Relaxed structures: GaAs0.375Sb0.625/In0.4375Al0.25Ga0.3125As0.4375Sb0.5625 on InP(001)

Each layer is strained to the substrate's lattice, and an alloy is one quasirandom cell.

Bulk In0.4375Al0.25Ga0.3125As0.4375Sb0.5625, strained in its (001) plane (4 Al, 7 As, 5 Ga, 7 In and 9 Sb atoms), relaxed in r2SCAN+rVV10:
32
Lattice="8.3226 0 0 0 8.3226 0 0 0 12.604" pbc="T T T"
In 0.087 0 0.592
In 0.115 4.171 0.74
In 4.108 8.18 0.714
Al 4.01 4.28 0.824
Sb 6.163 4.27 2.302
As 2.149 4.219 2.41
Sb 6.301 8.172 2.389
Sb 2.05 8.321 2.551
Al 2.117 2.266 3.885
In 6.183 2.095 3.968
Al 2.003 6.102 3.982
Ga 6.335 6.167 4.078
Sb 0.103 2.227 5.541
As 0.043 6.049 5.463
Sb 4.143 6.192 5.562
Sb 4.032 2.142 5.677
In 0.077 8.183 6.95
Ga 4.08 8.296 7.097
Ga 0.036 4.261 7.176
Ga 4.14 4.205 7.283
As 6.278 4.225 8.527
Sb 6.187 8.297 8.586
As 2.057 4.215 8.685
Sb 2.125 8.286 8.796
Al 2.02 2.226 10.165
In 6.319 2.215 10.18
Ga 2.084 6.119 10.255
In 6.203 6.139 10.305
As 0.124 2.144 11.69
As 0.112 6.189 11.69
Sb 4.074 2.202 11.821
As 4.013 6.074 11.78

A superlattice of the two layers (7 Al, 20 As, 30 Ga, 11 In and 28 Sb atoms), relaxed in r2SCAN:
96
Lattice="8.3226 0 0 0 8.3226 0 0 0 36.8564" pbc="T T T"
Ga 4.03 -0.001 0.843
Ga 0.114 4.265 0.829
Ga 0.141 8.23 0.763
Ga 4.063 4.177 0.873
Sb 6.256 0.001 2.236
As 2.085 4.189 2.324
Sb 6.252 4.176 2.295
As 2.073 8.299 2.315
Ga 2.073 2.082 3.703
Ga 2.142 6.245 3.711
Ga 6.268 2.073 3.83
Ga 6.153 6.265 3.816
As 4.146 2.078 5.132
As 0.03 2.079 5.173
As 4.129 6.25 5.183
Sb 0.009 6.248 5.254
Ga 4.148 0.015 6.539
Ga 4.15 4.151 6.536
Ga 0.009 0.134 6.672
Ga 0.006 4.032 6.666
Sb 2.119 0.045 8.175
Sb 6.201 0.044 8.183
Sb 2.116 4.117 8.178
Sb 6.203 4.117 8.186
Ga 2.078 6.246 9.671
Ga 6.247 6.244 9.716
Ga 2.187 2.076 9.795
Ga 6.123 2.077 9.835
Sb 0.019 2.064 11.282
As 4.128 2.074 11.276
Sb 4.135 6.244 11.258
Sb 0.031 6.253 11.287
Ga 4.088 0.103 12.741
Ga 4.079 4.053 12.722
Ga 0.106 4.149 12.84
Ga 0.087 0.007 12.895
As 2.134 4.113 14.227
Sb 6.21 4.118 14.25
As 2.146 0.037 14.256
Sb 6.187 0.033 14.327
Ga 2.188 6.225 15.546
Ga 2.117 2.087 15.704
Ga 6.081 6.199 15.788
Ga 6.211 2.115 15.912
As 0.059 2.104 17.113
Sb 0.05 6.224 17.051
As 4.099 2.16 17.244
As 4.05 6.133 17.161
In 0.071 0.073 18.725
Al 4.023 4.183 18.683
In 4.109 8.268 18.696
In 0.127 4.094 18.795
Sb 6.124 4.226 20.268
As 2.215 4.178 20.37
Sb 6.255 8.191 20.44
Sb 2.093 0 20.583
Al 2.142 2.267 21.898
In 6.155 2.108 22.01
Al 2.021 6.066 21.951
Ga 6.302 6.132 22.053
As 0.039 6.034 23.42
Sb 0.108 2.227 23.531
Sb 4.132 6.171 23.566
Sb 4.018 2.136 23.718
In 0.082 8.169 24.928
Ga 4.075 8.274 25.107
Ga 0.043 4.262 25.162
Ga 4.136 4.203 25.297
As 6.284 4.228 26.514
Sb 6.194 8.292 26.577
As 2.054 4.218 26.688
Sb 2.117 8.283 26.802
Al 2.023 2.234 28.17
In 6.315 2.22 28.165
Ga 2.089 6.114 28.264
In 6.201 6.133 28.295
As 0.115 2.163 29.678
As 0.106 6.183 29.675
Sb 4.082 2.23 29.83
As 4.024 6.061 29.788
In 0.078 0.005 31.15
In 0.101 4.184 31.346
In 4.121 8.188 31.289
Al 4.021 4.293 31.477
As 2.12 4.238 33.034
Sb 6.188 4.289 32.97
Sb 6.312 8.173 32.96
Sb 2.043 8.322 33.084
Al 2.084 2.235 34.441
In 6.231 2.062 34.572
Al 1.988 6.158 34.577
Ga 6.38 6.23 34.718
Sb 4.138 6.237 36.125
Sb 0.134 2.119 36.181
Sb 4.018 2.103 36.182
As 0.084 6.213 36.153
